Relaxed crystal structures

ZnCoS2 (P3m1), relaxed in r2SCAN+rVV10:
{"group": "P3m1", "cell": {"a": 3.737, "c": 6.18}, "sites": [["Zn", "1b", "1/3", "2/3", 0], ["S", "1b", "1/3", "2/3", 0.377], ["Co", "1c", "2/3", "1/3", 0.4958], ["S", "1c", "2/3", "1/3", 0.8665]]}

ZnMn4S5 (P3m1), relaxed in r2SCAN+rVV10:
{"group": "P3m1", "cell": {"a": 3.871, "c": 15.952}, "sites": [["Zn", "1a", 0, 0, 0], ["S", "1a", 0, 0, 0.1461], ["Mn", "1b", "1/3", "2/3", 0.1982], ["S", "1b", "1/3", "2/3", 0.348], ["Mn", "1c", "2/3", "1/3", 0.3996], ["S", "1c", "2/3", "1/3", 0.5492], ["Mn", "1a", 0, 0, 0.6007], ["S", "1a", 0, 0, 0.7503], ["Mn", "1b", "1/3", "2/3", 0.8021], ["S", "1b", "1/3", "2/3", 0.953]]}

ZnBe2Mn2S5 (P3m1), relaxed in r2SCAN+rVV10:
{"group": "P3m1", "cell": {"a": 3.644, "c": 15.504}, "sites": [["Zn", "1a", 0, 0, 0], ["S", "1a", 0, 0, 0.1484], ["Mn", "1b", "1/3", "2/3", 0.2148], ["S", "1b", "1/3", "2/3", 0.367], ["Mn", "1c", "2/3", "1/3", 0.4338], ["S", "1c", "2/3", "1/3", 0.5884], ["Be", "1a", 0, 0, 0.6304], ["S", "1a", 0, 0, 0.7657], ["Be", "1b", "1/3", "2/3", 0.8077], ["S", "1b", "1/3", "2/3", 0.943]]}

ZnMn2S3 (Cm), relaxed in r2SCAN+rVV10:
{"group": "Cm", "cell": {"a": 6.732, "b": 3.685, "c": 9.551, "beta": 94.22}, "sites": [["Zn", "2a", 0, 0, 0], ["Mn", "2a", 0.0917, 0, 0.6907], ["Mn", "2a", 0.3609, 0, 0.3372], ["S", "2a", 0.0295, 0, 0.2402], ["S", "2a", 0.4001, 0, 0.5852], ["S", "2a", 0.6698, 0, 0.9041]]}

Zn2Be5Mn3S10 (P3m1), relaxed in r2SCAN+rVV10:
{"group": "P3m1", "cell": {"a": 3.599, "c": 30.548}, "sites": [["Be", "1a", 0, 0, 0], ["S", "1a", 0, 0, 0.0687], ["Mn", "1b", "1/3", "2/3", 0.1037], ["S", "1b", "1/3", "2/3", 0.1808], ["Mn", "1c", "2/3", "1/3", 0.2156], ["S", "1c", "2/3", "1/3", 0.2927], ["Mn", "1a", 0, 0, 0.3278], ["S", "1a", 0, 0, 0.4062], ["Be", "1b", "1/3", "2/3", 0.428], ["S", "1b", "1/3", "2/3", 0.4966], ["Zn", "1a", 0, 0, 0.5267], ["S", "1a", 0, 0, 0.6023], ["Be", "1b", "1/3", "2/3", 0.6238], ["S", "1b", "1/3", "2/3", 0.6925], ["Be", "1c", "2/3", "1/3", 0.7139], ["S", "1c", "2/3", "1/3", 0.7822], ["Zn", "1a", 0, 0, 0.812], ["S", "1a", 0, 0, 0.8875], ["Be", "1b", "1/3", "2/3", 0.9093], ["S", "1b", "1/3", "2/3", 0.9784]]}

ZnCo2Mn2S5 (P3m1), relaxed in r2SCAN+rVV10:
{"group": "P3m1", "cell": {"a": 3.776, "c": 15.681}, "sites": [["Zn", "1a", 0, 0, 0], ["S", "1a", 0, 0, 0.1482], ["Mn", "1b", "1/3", "2/3", 0.207], ["S", "1b", "1/3", "2/3", 0.3585], ["Co", "1c", "2/3", "1/3", 0.4038], ["S", "1c", "2/3", "1/3", 0.5487], ["Mn", "1a", 0, 0, 0.6062], ["S", "1a", 0, 0, 0.7574], ["Co", "1b", "1/3", "2/3", 0.8031], ["S", "1b", "1/3", "2/3", 0.9491]]}

ZnBe3MnS5 (P3m1), relaxed in r2SCAN+rVV10:
{"group": "P3m1", "cell": {"a": 3.557, "c": 30.132}, "sites": [["Be", "1a", 0, 0, 0], ["S", "1a", 0, 0, 0.0697], ["Mn", "1b", "1/3", "2/3", 0.1061], ["S", "1b", "1/3", "2/3", 0.1842], ["Mn", "1a", 0, 0, 0.221], ["S", "1a", 0, 0, 0.3004], ["Be", "1b", "1/3", "2/3", 0.3232], ["S", "1b", "1/3", "2/3", 0.3931], ["Be", "1a", 0, 0, 0.4155], ["S", "1a", 0, 0, 0.485], ["Zn", "1b", "1/3", "2/3", 0.5165], ["S", "1b", "1/3", "2/3", 0.593], ["Be", "1a", 0, 0, 0.6154], ["S", "1a", 0, 0, 0.6854], ["Be", "1b", "1/3", "2/3", 0.7078], ["S", "1b", "1/3", "2/3", 0.7773], ["Zn", "1a", 0, 0, 0.8088], ["S", "1a", 0, 0, 0.8853], ["Be", "1b", "1/3", "2/3", 0.9077], ["S", "1b", "1/3", "2/3", 0.9778]]}

ZnBeS2 (P3m1), relaxed in vdW-DF3-opt2:
{"group": "P3m1", "cell": {"a": 3.612, "c": 5.996}, "sites": [["Zn", "1b", "1/3", "2/3", 0], ["S", "1b", "1/3", "2/3", 0.3865], ["Be", "1c", "2/3", "1/3", 0.4949], ["S", "1c", "2/3", "1/3", 0.844]]}
